Relaxed structures from a DFT study of a Si dangling bond (backed by two Si and one O) near the interface of HfO2/nitrided SiO2 on Si(001)

They can include metastable forms and reference structures, such as a clean host or a free molecule. Learned potentials proposed many of the starting structures, and made any amorphous part.

A reaction's end (H5Hf33N8O122Si124, net moment 1 μB), relaxed in HSE06:
292
Lattice="10.8885 0 0 0 10.8885 0 0.129 1.8907 38.3862" pbc="T T T"
O 0.277 6.111 0.038
O 2.296 8.212 0.056
Si 6.559 1.236 0.282
Si 1.7 2.246 0.288
Si 9.179 9.739 0.341
Si 9.983 5.009 0.393
Si 7.027 7.465 0.373
Si 3.89 4.468 0.487
Si 4.731 10.577 0.473
Si 1.278 7.15 0.836
Si 5.989 3.483 0.965
Si 2.83 0.581 1.555
Si 0.081 3.281 1.665
Si 8.28 5.991 1.703
Si 5.5 8.7 1.686
Si 8.15 0.408 1.779
Si 10.812 8.744 1.782
Si 2.771 5.834 2.027
Si 6.894 4.538 2.929
Si 9.582 1.866 2.978
Si 1.434 10.112 2.966
Si 4.016 1.837 3.14
Si 4.164 7.353 3.106
Si 1.331 4.513 3.25
Si 9.504 7.369 3.155
Si 6.822 9.965 3.167
Si 0.073 0.542 4.369
Si 5.451 0.503 4.428
Si 8.211 3.211 4.356
Si 5.543 5.918 4.36
Si 2.748 8.722 4.388
Si 2.74 3.196 4.54
Si 10.871 5.973 4.482
Si 8.169 8.664 4.54
Si 6.842 1.871 5.741
Si 4.153 4.607 5.762
Si 9.518 4.576 5.796
Si 1.403 7.341 5.764
Si 6.833 7.262 5.833
Si 4.09 10.042 5.803
Si 9.592 10.063 5.758
Si 1.37 1.833 5.854
Si 8.204 0.517 7.1
Si 5.492 3.227 7.115
Si 2.779 5.969 7.103
Si 0.032 8.684 7.12
Si 5.459 8.66 7.147
Si 2.747 0.488 7.191
Si 10.898 3.234 7.164
Si 8.199 5.93 7.189
Si 4.124 1.889 8.502
Si 9.521 1.861 8.498
Si 1.415 4.613 8.475
Si 6.814 4.58 8.505
Si 4.11 7.3 8.505
Si 9.599 7.305 8.51
Si 1.366 10.011 8.508
Si 6.853 10.044 8.478
Si 5.495 0.53 9.85
Si 10.893 0.5 9.834
Si 8.186 3.248 9.844
Si 2.708 8.624 9.832
Si 8.204 8.659 9.832
Si 2.764 3.268 9.857
Si 5.459 5.928 9.866
Si 0.1 5.961 9.885
Si 4.07 10.006 11.098
Si 1.351 1.904 11.152
Si 6.812 1.958 11.227
Si 9.593 4.576 11.179
Si 6.862 7.268 11.185
Si 9.58 9.991 11.198
Si 4.087 4.631 11.285
Si 1.476 7.272 11.32
Si 5.372 8.585 12.423
Si 2.714 11.394 12.409
Si 8.217 11.436 12.438
Si 10.926 3.248 12.584
Si 8.277 5.931 12.552
Si 0.071 8.636 12.595
Si 5.454 3.328 12.658
Si 2.837 5.955 12.809
Si 6.714 10.082 13.536
Si 3.98 1.88 13.803
Si 9.548 1.812 13.879
Si 1.441 10.048 13.856
Si 6.882 4.706 14.028
Si 9.646 7.263 13.982
Si 1.365 4.569 14.09
Si 4.312 7.33 14.176
Si 7.831 8.492 14.706
Si 5.199 11.172 14.928
Si 8.37 3.344 15.195
Si 3.034 9.004 15.221
Si 0.212 11.519 15.197
Si 2.418 2.838 15.284
Si 6.483 6.713 15.321
Si 10.599 5.598 15.482
O 9.507 4.416 15.583
O 4.161 10.122 15.615
O 1.279 1.738 15.772
H 7.984 9.136 16.016
O 5.965 1.028 16.118
O 10.364 10.712 16.413
H 3.109 3.328 16.496
O 7.841 2.743 16.615
O 2.284 8.586 16.608
O 7.247 6.737 16.862
O 10.804 5.866 17.09
Si 7 1.507 17.223
O 7.987 11.165 17.548
Si 9.398 10.384 17.656
O 2.286 6.287 17.809
O 4.459 7.814 17.819
O 9.227 8.75 17.79
Si 2.83 7.796 17.922
Si 7.958 7.731 17.988
O 6.073 2.009 18.441
Si 0.881 5.694 18.386
O 6.805 8.756 18.457
O 4.223 3.942 18.85
O 1.424 4.171 18.766
O 10.082 11.019 18.985
Si 5.42 8.221 19.059
Si 5.646 3.293 19.299
O 8.281 6.728 19.265
N 2.399 8.346 19.438
Si 2.807 4.227 19.637
N 6.896 4.332 19.591
O 0.271 6.397 19.724
O 2.738 11.08 19.847
O 5.73 6.881 19.928
O 4.828 9.412 19.959
Si 7.033 5.928 20.055
Si 3.23 9.58 20.219
O 8.402 1.905 20.316
Si 9.59 11.752 20.326
O 2.805 5.539 20.544
O 2.846 2.912 20.672
O 0.088 1.682 20.905
O 5.477 2.688 20.908
O 9.796 4.222 21.105
Hf 1.818 7.279 21.183
Hf 7.754 3.54 21.44
O 9.42 10.587 21.419
Hf 9.762 6.333 21.503
O 10.786 8.254 21.598
Hf 1.941 11.512 21.585
Si 4.079 2.769 21.73
N 7.602 5.708 21.658
Si 10.613 3.025 21.874
N 2.694 9.434 21.852
O 8.352 8.212 21.97
Si 9.601 9.198 22.181
O 0.664 5.884 22.299
O 3.599 1.407 22.485
O 1.077 3.325 22.632
O 9.342 2.5 22.735
O 4.088 3.977 22.804
O 2.995 6.747 22.852
O 5.492 8.157 23.047
Hf 7.132 7.143 23.251
O 7.024 3.408 23.39
Hf 2.162 4.948 23.414
O 1.381 11.302 23.509
O 9.236 6.33 23.651
Hf 3.657 8.526 23.669
O 9.717 9.592 23.754
O 1.47 8.367 24.314
Hf 8.378 2.299 24.542
Hf 5.362 4.123 24.548
Hf 3.087 1.268 24.589
O 4.955 2.111 24.628
O 6.396 5.88 24.762
O 7.124 11.567 24.76
O 1.096 5.649 24.979
Hf 0.583 9.99 24.951
O 3.605 10.272 25.033
O 2.063 3.008 25.059
O 3.62 4.909 25.14
O 7.516 8.291 25.059
O 9.832 11.83 25.084
O 9.924 3.653 25.188
Hf 9.953 5.643 25.339
Hf 8.329 10.093 25.352
O 3.756 7.64 25.497
Hf 0.347 2.287 25.97
Hf 1.962 7.228 26.008
O 1.514 11.497 26.01
O 9.965 9.465 26.288
O 7.726 2.582 26.433
Hf 5.794 1.416 26.475
Hf 6.924 6.859 26.543
O 5.346 3.596 26.617
O 8.505 5.75 26.626
O 3.673 1.61 26.699
Hf 3.236 3.779 26.845
O 1.452 9.067 26.757
O 10.887 6.686 27.045
Hf 3.08 10.394 27.198
O 5.594 8.183 27.345
O 7.714 10.891 27.277
O 10.25 1.807 27.632
O 1.414 3.24 27.596
O 2.632 5.93 27.635
O 5.114 10.633 27.552
O 5.868 5.764 27.939
O 8.11 8.217 27.998
Hf 10.103 8.478 27.994
Hf 8.309 1.822 28.26
O 6.234 1.954 28.42
Hf 6.58 9.551 28.538
Hf 4.411 7.166 28.639
O 3.103 8.786 28.64
O 1.936 11.221 28.671
O 3.901 3.819 28.845
Hf 5.952 3.91 28.814
Hf 0.911 5.721 28.865
Hf 0.744 1.971 29.201
O 7.939 3.59 29.345
O 10.332 10.007 29.27
O 0.57 7.659 29.351
O 10.725 4.064 29.543
O 5.635 8.302 29.843
Hf 1.546 9.588 29.937
O 9.541 1.688 29.966
O 7.371 10.481 30.275
O 2.08 5.665 30.353
O 4.653 6.05 30.352
O 2.01 2.865 30.618
Hf 3.438 4.371 30.804
O 5.526 3.568 30.896
Hf 9.321 3.663 30.925
O 0.854 11.605 30.94
O 8.84 5.562 31.161
O 3.027 9.809 31.17
Hf 9.743 10.913 31.199
O 0.189 9.265 31.649
Hf 5.503 7.464 31.739
Si 6.714 10.661 31.85
N 5.563 11.947 32.071
Si 6.045 2.658 32.162
O 7.723 2.762 32.318
Hf 1.197 2.271 32.403
O 0.173 4.119 32.376
N 5.729 9.383 32.383
Si 8.494 6.378 32.516
O 9.134 7.886 32.538
N 10.111 1.76 32.554
O 6.92 6.486 32.642
O 0.56 6.677 32.638
N 8.188 10.971 32.647
Si 10.727 8.133 32.737
Hf 4.014 10.467 32.653
O 3.097 3.861 32.822
O 4.034 6.961 32.918
Si 8.599 12.477 33.276
Si 10.894 5.356 33.404
O 5.576 3.434 33.507
O 2.596 12.05 33.508
O 9.299 5.576 33.692
O 2.938 9.489 34.002
Si 4.147 3.878 34.086
O 0.333 8.671 34.172
Si 3.984 6.805 34.514
O 0.707 5.056 34.834
Si 1.833 8.636 34.785
O 8.333 1.853 34.866
O 1.049 2.533 34.874
O 4.257 5.259 34.877
Si 2.496 1.759 35.031
O 2.488 7.173 35.011
O 3.68 2.814 35.219
O 5.143 7.69 35.257
Si 0.447 3.787 35.799
O 9.753 3.675 36.022
O 1.624 9.276 36.24
Si 8.71 2.469 36.33
O 2.495 11.692 36.289
O 4.276 9.786 36.583
Si 5.101 8.391 36.709
Si 2.749 10.214 36.881
O 7.402 2.995 37.142
O 1.23 3.74 37.194
O 9.587 12.345 37.27
O 6.535 8.718 37.374
H 9.595 6.392 37.484
H 4.584 12.121 37.45
O 4.261 7.402 37.653
O 2.975 5.236 38.325
H 6.962 6.097 38.33
O 8.258 10.461 38.289
